Relaxed structures from a DFT study of these cases:
- an O vacancy with added 2 H near the interface of amorphous Al2O3 on amorphous InGa3Zn2O8
- an O vacancy near the interface of amorphous Al2O3 on amorphous InGa3Zn2O8

They can include metastable forms and reference structures, such as a clean host or a free molecule. Learned potentials proposed many of the starting structures, and made any amorphous part.

A periodic cell (Al52Ga30In10O158Zn20), relaxed in r2SCAN:
270
Lattice="11 0 0 0 11 0 0 0 25.3497" pbc="T T T"
O 7.856 9.366 0.191
Ga 8.33 3.947 0.274
O 0.273 9.904 0.27
In 2.501 3.896 0.437
O 5.571 7.196 0.634
Zn 7.545 0.309 0.667
Zn 3.578 0.68 0.691
Ga 9.573 9.088 0.926
Ga 5.52 5.245 0.954
Ga 3.435 7.36 0.98
O 3.666 5.48 1.116
O 8.943 5.516 1.11
O 5.784 3.202 1.19
O 1.516 7.738 1.169
In 0 6.197 1.279
O 8.996 2.861 1.605
O 2.982 2.292 1.69
Zn 10.944 2.858 1.734
O 3.273 10.094 1.717
O 0.338 0.973 1.77
Zn 1.415 9.724 1.917
O 8.98 10.548 2.117
O 6.284 0.361 2.163
O 0.794 4.462 2.347
O 9.88 7.804 2.332
Ga 6.052 2.103 2.612
O 5.987 5.536 2.779
Zn 8.299 6.422 2.764
O 3.925 7.818 2.762
O 7.238 8.021 3.044
Ga 10.268 0.356 3.196
Zn 8.746 3.664 3.314
Ga 5.612 7.311 3.349
Ga 2.834 2.014 3.481
Ga 3.818 9.859 3.451
In 7.286 10.031 3.479
O 0.397 9.844 3.637
O 4.664 2.531 3.871
O 7.308 2.455 3.913
Zn 4.789 4.571 3.91
O 0.951 6.71 3.859
Ga 10.729 8.084 3.978
O 2.839 0.339 4.128
Ga 1.285 4.803 4.116
O 10.033 1.901 4.263
O 8.715 5.263 4.29
Zn 2.795 7.144 4.325
O 5.405 9.768 4.373
O 1.778 2.95 4.612
O 3.127 5.224 4.674
O 8.731 10.706 4.884
O 2.942 8.926 5.038
Ga 8.326 1.54 5.2
O 5.157 7.243 5.163
Zn 1.619 10.407 5.248
Ga 5.491 2.436 5.586
O 5.921 4.248 5.61
O 10.055 8.01 5.648
Zn 10.772 2.842 5.931
O 0.537 4.686 5.864
Ga 4.61 8.885 5.978
O 6.671 1.122 6.079
In 7.825 5.011 6.211
Zn 4.791 5.847 6.375
O 8.785 2.877 6.482
In 2.43 3.821 6.613
Zn 10.786 6.347 6.622
In 9.223 9.628 6.712
O 4.067 2.425 6.775
O 0.598 10.322 6.814
O 4.55 10.486 7
O 7.156 9.189 7.144
Ga 6.343 10.81 7.415
O 1.018 2.401 7.526
O 9.201 5.776 7.483
O 1.384 7.053 7.5
O 6.318 6.032 7.602
O 3.668 5.096 7.744
O 4.242 8.079 7.774
Ga 0.928 8.746 7.846
O 8.885 0.268 8.106
Zn 1.467 0.437 8.333
Ga 4.494 1.946 8.486
In 8.08 2.257 8.456
O 10.164 8.835 8.496
O 6.192 1.229 8.672
Zn 2.946 6.728 8.719
In 6.231 7.848 8.691
Ga 3.901 9.815 8.697
Ga 5.457 4.872 8.926
O 7.128 4.037 9.05
O 2.09 9.559 8.982
O 3.359 0.716 9.179
Zn 8.79 5.171 9.246
Ga 0.37 2.796 9.263
O 9.634 3.301 9.499
O 5.621 9.756 9.513
O 4.51 3.349 9.679
Ga 9.644 0.008 9.829
O 0.23 0.986 9.818
O 1.591 4.114 9.76
O 4.848 6.349 9.939
Ga 9.483 7.957 9.932
O 7.768 7.336 9.961
O 10.023 6.291 10.443
Zn 6.393 0.258 10.519
O 8.219 1.051 10.56
O 2.143 7.029 10.643
Ga 3.048 3.533 10.77
O 9.729 9.515 11.011
Zn 3.383 0.492 11.185
In 0.761 5.522 11.186
O 3.489 9.644 11.516
O 2.409 2.041 11.596
In 9.111 2.648 11.63
Zn 7.84 6.309 11.686
Ga 4.411 6.453 11.751
O 10.906 3.67 11.926
Ga 2.239 8.382 11.933
O 5.294 0.87 12.016
O 3.508 4.796 12.025
O 8.108 4.458 12.135
O 6.081 6.91 12.399
O 10.223 1.17 12.819
Ga 1.066 1.471 12.783
Ga 9.874 9.116 12.837
O 8.517 7.827 12.989
O 0.628 8.312 12.96
O 3.487 7.461 13.06
Zn 4.398 9.919 13.204
Ga 6.069 1.849 13.342
O 0.721 5.633 13.335
O 1.817 10.942 13.393
O 7.924 2.115 13.617
Ga 6.787 8.112 13.612
O 5.884 3.654 13.658
Al 0.033 4.061 13.654
Zn 4.025 4.192 13.737
Al 7.741 4.056 13.813
O 6.299 9.917 13.83
O 1.206 2.817 14.027
Al 0.753 7.079 14.277
O 9.645 10.03 14.42
Ga 9.382 0.961 14.548
O 9.505 4.058 14.566
O 7.451 5.579 14.783
O 3.444 9.363 14.848
Al 3.744 7.57 14.988
O 5.425 1.321 15.068
O 4.168 5.721 15.074
O 5.778 7.576 15.145
Al 2.057 10.467 15.057
O 10.343 7.267 15.286
O 2.076 6.843 15.369
Al 6.349 10.82 15.383
O 3.252 3.431 15.456
Al 5.846 5.753 15.646
Al 8.806 6.436 15.655
Al 1.412 2.503 15.778
O 7.974 0.347 15.876
O 10.492 1.895 15.875
Al 2.52 5.121 15.855
Al 9.964 8.978 15.908
O 2.274 0.972 15.959
O 8.28 8.161 16.045
O 0.708 9.615 15.957
Al 4.755 2.685 16.108
O 0.824 4.272 16.086
Al 9.832 3.563 16.36
O 5.819 4.085 16.465
O 5.721 9.741 16.601
Al 6.647 8.173 16.732
O 8.122 2.851 16.934
O 9.001 5.172 16.917
O 4.008 7.693 17.041
O 6.675 6.333 17.207
Al 7.338 4.388 17.354
Al 7.996 1.183 17.454
O 2.889 10.225 17.514
O 4.372 1.922 17.618
O 2.67 5.256 17.604
Al 4.314 9.326 17.57
Al 1.17 9.62 17.681
Al 2.726 1.036 17.835
O 1.586 2.515 17.76
O 10.219 9.106 18.034
Al 2.83 6.923 18.111
O 10.363 3.466 18.197
Al 1.198 4.322 18.194
O 6.597 0.57 18.349
O 1.442 7.985 18.251
O 9.427 0.824 18.427
Al 10.982 1.796 18.509
O 0.179 5.755 18.519
O 6.902 8.49 18.483
O 0.919 0.171 18.554
Al 9.541 5.054 18.92
Al 7.303 6.776 18.94
Al 10.792 7.442 18.939
O 7.566 4.744 19.083
O 9.045 6.851 19.091
Al 5.206 1.522 19.178
Al 9.578 10.277 19.296
O 4.676 9.34 19.373
Al 6.489 9.971 19.517
O 3.423 0.923 19.61
O 3.508 6.785 19.729
O 1.895 4.257 20.017
O 6.012 6.39 20.106
O 0.527 1.878 20.227
O 6.058 2.812 20.163
O 8.108 10.199 20.22
Al 1.081 0.141 20.437
Al 6.206 4.62 20.52
Al 4.928 7.777 20.527
O 5.66 0.362 20.582
O 9.876 4.718 20.648
O 2.205 9.74 20.572
O 0.246 7.476 20.667
O 10.555 10.278 20.739
Al 3.868 10.507 20.663
Al 2.993 5.457 20.766
Al 1.361 3.032 21.198
O 6.31 8.787 21.198
O 4.419 4.55 21.332
Al 6.659 1.675 21.546
Al 0.131 5.814 21.529
Al 1.792 8.159 21.503
O 3.709 8.234 21.811
O 8.342 2.364 21.947
O 1.898 6.257 21.904
Al 7.685 9.646 21.86
O 7.261 4.866 22.013
Al 8.943 4.219 22.081
O 1.073 0.403 22.246
O 2.736 2.45 22.225
O 0.486 3.976 22.384
O 3.95 10.938 22.484
Al 4.191 3.372 22.644
Al 10.694 10.201 22.568
O 7.051 0.124 22.727
O 9.148 9.076 22.705
O 5.682 2.443 22.843
O 9.851 5.983 22.793
Al 2.526 0.837 23.037
O 0.879 8.831 23.014
O 5.072 6.393 23.297
Al 6.636 5.761 23.414
Al 4.262 7.896 23.435
Al 9.323 7.475 23.532
Al 5.418 10.82 23.507
Al 8.762 1.753 23.57
O 10.053 0.558 23.894
O 9.322 3.609 23.921
O 7.629 7.134 23.959
O 5.491 9.116 24.008
Al 0.1 3.979 24.07
O 4.083 3.482 24.41
O 2.952 8.03 24.598
O 2.143 0.569 24.698
Al 5.737 2.578 24.76
O 6.697 4.614 24.816
Al 1.116 8.405 24.771
O 5.158 0.845 24.913
O 7.561 1.935 24.869
O 0.949 5.187 25.001
O 10.327 7.714 24.975
Al 6.646 8.206 25.021
O 0.576 2.62 25.102
Al 0.445 0.761 25.257
